Relaxed structures from a DFT study of F on C's site next to Ti on Si's site in SiC (P63mc); 4H polytype

They can include metastable forms, forms that only their symmetry keeps from distorting, and reference structures, such as a clean host or a free molecule. Many lattices were held, and may come from another functional. Learned potentials proposed many of the starting structures, and made any amorphous part.

A supercell with the defect (47 C, 1 F, 47 Si and 1 Ti atoms, charge +3), relaxed in r2SCAN:
96
Lattice="9.2337 5.3311 0 -9.2337 5.3311 0 0 5.3311 10.0772" pbc="T T T"
Si 1.547 2.674 0.016
Si -6.117 5.32 0.014
Si 3.049 5.318 0.012
Si -3.086 5.356 0.005
Si 0.005 5.357 0.007
Si -4.645 7.981 0.01
Si -1.548 7.969 0.018
Si 1.567 7.971 0.011
Si 4.6 8.006 0.02
Si -1.524 2.931 0.085
Si 0.321 10.493 0.13
C -1.538 2.661 1.891
C 1.542 2.665 1.891
C -6.154 5.33 1.897
C -3.08 5.331 1.891
C 0.001 5.329 1.893
C 3.073 5.33 1.892
C 6.155 5.332 1.919
C -4.621 7.993 1.892
C -1.538 7.99 1.893
C 1.541 7.995 1.892
C 4.613 8 1.896
C 0 10.665 1.9
Si 0.019 1.791 2.53
Si -4.615 4.444 2.529
Si 1.543 4.442 2.523
Si 4.602 4.433 2.525
Si -1.54 4.466 2.536
Si -6.153 7.107 2.532
Si -3.086 7.107 2.52
Si 0.005 7.105 2.52
Si 3.079 7.101 2.529
Si 6.14 7.114 2.53
Si -1.545 9.756 2.521
Si 1.573 9.753 2.556
C -1.538 4.441 4.421
C 1.549 4.436 4.413
C -6.155 7.107 4.419
C -3.079 7.109 4.416
C 0.005 7.109 4.41
C 3.078 7.107 4.416
C 6.157 7.113 4.416
C -4.618 9.774 4.414
C -1.534 9.786 4.407
C 1.54 9.772 4.426
C 4.613 9.772 4.425
C 0.001 12.439 4.41
Si -3.09 5.328 5
Si 0.021 5.325 4.988
Si 3.083 5.332 5.036
Si -7.691 7.994 5.038
Si -4.623 8.003 5.034
Si -1.536 8.016 4.984
Si 1.546 7.994 5.04
Si 4.613 7.993 5.038
Si 7.697 7.989 5.035
Si -3.083 10.667 5.032
Si 0.003 10.668 5.038
Si 3.076 10.668 5.041
C 0.014 5.327 6.923
C -4.619 8.002 6.926
C -1.537 8.018 6.915
C 1.54 7.996 6.932
C 4.612 7.994 6.923
C -6.157 10.661 6.925
C -3.078 10.662 6.924
C -0.001 10.661 6.924
C 3.073 10.66 6.926
C -1.534 13.322 6.925
C 1.536 13.33 6.928
C 6.153 10.66 6.975
Si -1.525 6.235 7.153
Si 1.557 6.228 7.542
Si 6.153 8.84 7.544
Si -3.094 8.896 7.541
Si 0.018 8.898 7.542
Si -4.62 11.549 7.548
Si 4.578 11.572 7.547
Si -0.002 14.204 7.537
Si -6.161 8.89 7.552
Si 3.079 8.887 7.556
Si -1.539 11.544 7.553
Si 1.534 11.553 7.55
C 1.551 6.229 9.445
C 6.141 8.794 9.426
C -3.081 8.878 9.445
C 0.013 8.895 9.444
C -4.624 11.546 9.447
C 1.526 11.554 9.448
C 4.535 11.58 9.432
C -0.023 14.226 9.443
F -1.454 6.469 9.513
C -6.159 8.89 9.452
C 3.067 8.883 9.451
C -1.536 11.542 9.452
Ti 6.186 10.675 10

A supercell with the defect (47 C, 1 F, 47 Si and 1 Ti atoms, charge +3), relaxed in HSE06:
96
Lattice="9.2337 5.3311 0 -9.2337 5.3311 0 0 5.3311 10.0772" pbc="T T T"
Si 1.548 2.674 0.016
Si -6.116 5.321 0.012
Si 3.048 5.318 0.012
Si -3.085 5.357 0.005
Si 0.005 5.357 0.007
Si -4.645 7.981 0.01
Si -1.547 7.969 0.018
Si 1.567 7.971 0.01
Si 4.598 8.007 0.019
Si -1.524 2.934 0.086
Si 0.326 10.491 0.132
C -1.538 2.661 1.892
C 1.542 2.664 1.891
C -6.155 5.329 1.897
C -3.08 5.33 1.892
C 0 5.328 1.894
C 3.073 5.33 1.892
C 6.153 5.331 1.916
C -4.622 7.992 1.892
C -1.538 7.989 1.894
C 1.54 7.995 1.892
C 4.612 8 1.896
C 0 10.664 1.902
Si 0.019 1.791 2.531
Si -4.616 4.443 2.529
Si 1.543 4.441 2.523
Si 4.601 4.433 2.525
Si -1.54 4.466 2.536
Si -6.154 7.107 2.532
Si -3.086 7.107 2.52
Si 0.005 7.105 2.52
Si 3.078 7.1 2.529
Si 6.139 7.115 2.531
Si -1.545 9.756 2.522
Si 1.573 9.752 2.556
C -1.538 4.441 4.422
C 1.549 4.435 4.413
C -6.155 7.106 4.419
C -3.078 7.109 4.417
C 0.004 7.109 4.411
C 3.078 7.106 4.416
C 6.157 7.113 4.416
C -4.617 9.773 4.414
C -1.535 9.787 4.407
C 1.54 9.772 4.427
C 4.612 9.771 4.424
C 0.002 12.439 4.411
Si -3.09 5.328 4.999
Si 0.022 5.324 4.987
Si 3.083 5.332 5.035
Si -7.691 7.994 5.038
Si -4.623 8.003 5.034
Si -1.536 8.017 4.983
Si 1.546 7.994 5.04
Si 4.613 7.992 5.037
Si 7.697 7.989 5.035
Si -3.083 10.667 5.032
Si 0.003 10.668 5.038
Si 3.075 10.667 5.041
C 0.015 5.327 6.922
C -4.619 8.002 6.926
C -1.537 8.019 6.914
C 1.541 7.996 6.932
C 4.612 7.995 6.923
C -6.157 10.661 6.925
C -3.078 10.662 6.924
C -0.001 10.662 6.924
C 3.073 10.66 6.926
C -1.534 13.323 6.926
C 1.537 13.33 6.929
C 6.153 10.661 6.973
Si -1.524 6.236 7.146
Si 1.558 6.228 7.541
Si 6.153 8.842 7.544
Si -3.095 8.896 7.54
Si 0.018 8.898 7.541
Si -4.62 11.55 7.548
Si 4.578 11.572 7.546
Si -0.001 14.204 7.537
Si -6.16 8.89 7.552
Si 3.079 8.887 7.557
Si -1.539 11.544 7.553
Si 1.535 11.553 7.55
C 1.553 6.229 9.444
C 6.142 8.801 9.429
C -3.082 8.879 9.445
C 0.013 8.895 9.444
C -4.623 11.547 9.447
C 1.526 11.553 9.448
C 4.538 11.578 9.433
C -0.022 14.225 9.444
F -1.463 6.461 9.514
C -6.159 8.89 9.452
C 3.068 8.883 9.451
C -1.536 11.543 9.452
Ti 6.181 10.675 10.002

A supercell with the defect (47 C, 1 F, 47 Si and 1 Ti atoms, charge +3), relaxed in PBEsol:
96
Lattice="9.2337 5.3311 0 -9.2337 5.3311 0 0 5.3311 10.0772" pbc="T T T"
Si 1.55 2.673 0.016
Si -6.122 5.32 0.013
Si 3.05 5.317 0.013
Si -3.086 5.357 0.007
Si 0.006 5.359 0.009
Si -4.645 7.982 0.012
Si -1.548 7.971 0.019
Si 1.562 7.976 0.01
Si 4.597 8.003 0.02
Si -1.523 2.952 0.094
Si 0.299 10.508 0.121
C -1.539 2.657 1.896
C 1.542 2.665 1.892
C -6.156 5.33 1.897
C -3.082 5.329 1.893
C 0 5.328 1.895
C 3.072 5.33 1.892
C 6.154 5.331 1.906
C -4.622 7.992 1.893
C -1.539 7.988 1.896
C 1.538 7.995 1.892
C 4.611 8 1.897
C -0.003 10.666 1.903
Si 0.019 1.79 2.533
Si -4.618 4.444 2.53
Si 1.542 4.441 2.524
Si 4.602 4.433 2.521
Si -1.542 4.467 2.539
Si -6.154 7.106 2.532
Si -3.086 7.107 2.522
Si 0.004 7.105 2.522
Si 3.076 7.102 2.529
Si 6.136 7.112 2.528
Si -1.547 9.757 2.52
Si 1.569 9.755 2.553
C -1.538 4.44 4.424
C 1.55 4.435 4.413
C -6.155 7.107 4.419
C -3.079 7.109 4.418
C 0.004 7.108 4.413
C 3.077 7.107 4.416
C 6.157 7.112 4.414
C -4.617 9.774 4.411
C -1.535 9.787 4.407
C 1.539 9.773 4.426
C 4.612 9.772 4.426
C 0.001 12.44 4.412
Si -3.089 5.329 5.006
Si 0.02 5.325 4.992
Si 3.084 5.333 5.035
Si -7.691 7.994 5.039
Si -4.623 8.003 5.034
Si -1.536 8.015 4.987
Si 1.545 7.995 5.04
Si 4.613 7.993 5.037
Si 7.696 7.989 5.036
Si -3.083 10.667 5.032
Si 0.003 10.669 5.038
Si 3.075 10.668 5.041
C 0.019 5.324 6.922
C -4.619 8.001 6.927
C -1.537 8.023 6.918
C 1.541 7.997 6.931
C 4.611 7.994 6.923
C -6.155 10.66 6.923
C -3.078 10.663 6.924
C -0.001 10.664 6.924
C 3.072 10.659 6.927
C -1.536 13.322 6.927
C 1.538 13.329 6.928
C 6.151 10.659 6.975
Si -1.522 6.235 7.168
Si 1.56 6.229 7.541
Si 6.152 8.843 7.545
Si -3.095 8.897 7.539
Si 0.018 8.9 7.541
Si -4.62 11.55 7.548
Si 4.578 11.57 7.547
Si -0.001 14.202 7.538
Si -6.16 8.89 7.552
Si 3.079 8.887 7.557
Si -1.539 11.544 7.554
Si 1.535 11.554 7.55
C 1.554 6.231 9.442
C 6.139 8.802 9.431
C -3.085 8.875 9.443
C 0.018 8.897 9.442
C -4.625 11.546 9.446
C 1.528 11.555 9.448
C 4.541 11.575 9.435
C -0.024 14.223 9.443
F -1.408 6.408 9.485
C -6.16 8.89 9.451
C 3.068 8.883 9.451
C -1.537 11.542 9.452
Ti 6.195 10.681 9.992

A supercell with the defect (47 C, 1 F, 47 Si and 1 Ti atoms, charge +3), relaxed in RPBE:
96
Lattice="9.2337 5.3311 0 -9.2337 5.3311 0 0 5.3311 10.0772" pbc="T T T"
Si 1.551 2.673 0.016
Si -6.123 5.322 0.013
Si 3.049 5.318 0.013
Si -3.086 5.358 0.007
Si 0.007 5.361 0.009
Si -4.645 7.981 0.011
Si -1.547 7.97 0.019
Si 1.561 7.977 0.009
Si 4.594 8.005 0.02
Si -1.522 2.968 0.099
Si 0.298 10.508 0.119
C -1.539 2.656 1.896
C 1.542 2.665 1.892
C -6.156 5.331 1.897
C -3.082 5.33 1.893
C 0 5.328 1.895
C 3.073 5.331 1.892
C 6.154 5.332 1.918
C -4.622 7.992 1.893
C -1.54 7.989 1.896
C 1.538 7.995 1.892
C 4.611 8.001 1.897
C -0.005 10.667 1.902
Si 0.02 1.79 2.533
Si -4.618 4.444 2.531
Si 1.543 4.442 2.524
Si 4.601 4.434 2.524
Si -1.542 4.468 2.54
Si -6.154 7.107 2.532
Si -3.086 7.108 2.523
Si 0.004 7.106 2.523
Si 3.076 7.102 2.529
Si 6.135 7.112 2.532
Si -1.546 9.757 2.523
Si 1.567 9.755 2.551
C -1.539 4.44 4.425
C 1.549 4.435 4.413
C -6.156 7.107 4.419
C -3.079 7.109 4.419
C 0.004 7.109 4.413
C 3.077 7.107 4.416
C 6.156 7.113 4.416
C -4.617 9.774 4.413
C -1.535 9.786 4.409
C 1.539 9.773 4.425
C 4.612 9.772 4.425
C 0.001 12.44 4.412
Si -3.09 5.329 5.007
Si 0.021 5.325 4.992
Si 3.083 5.333 5.035
Si -7.691 7.994 5.039
Si -4.623 8.003 5.034
Si -1.536 8.014 4.989
Si 1.545 7.996 5.039
Si 4.612 7.993 5.037
Si 7.696 7.989 5.036
Si -3.083 10.667 5.032
Si 0.003 10.668 5.038
Si 3.074 10.668 5.04
C 0.02 5.324 6.922
C -4.619 8.002 6.926
C -1.537 8.022 6.919
C 1.54 7.997 6.932
C 4.61 7.994 6.923
C -6.156 10.661 6.924
C -3.078 10.663 6.924
C -0.001 10.664 6.924
C 3.072 10.659 6.926
C -1.535 13.322 6.926
C 1.537 13.329 6.928
C 6.15 10.659 6.976
Si -1.522 6.234 7.167
Si 1.56 6.229 7.541
Si 6.152 8.841 7.544
Si -3.094 8.896 7.539
Si 0.018 8.9 7.54
Si -4.62 11.549 7.548
Si 4.577 11.572 7.546
Si -0.001 14.203 7.538
Si -6.161 8.891 7.552
Si 3.079 8.888 7.556
Si -1.539 11.544 7.554
Si 1.535 11.554 7.55
C 1.555 6.232 9.442
C 6.14 8.796 9.429
C -3.085 8.873 9.442
C 0.02 8.898 9.442
C -4.625 11.545 9.446
C 1.528 11.555 9.448
C 4.535 11.581 9.431
C -0.023 14.223 9.442
F -1.387 6.382 9.466
C -6.161 8.891 9.451
C 3.069 8.883 9.451
C -1.536 11.541 9.452
Ti 6.189 10.678 9.999
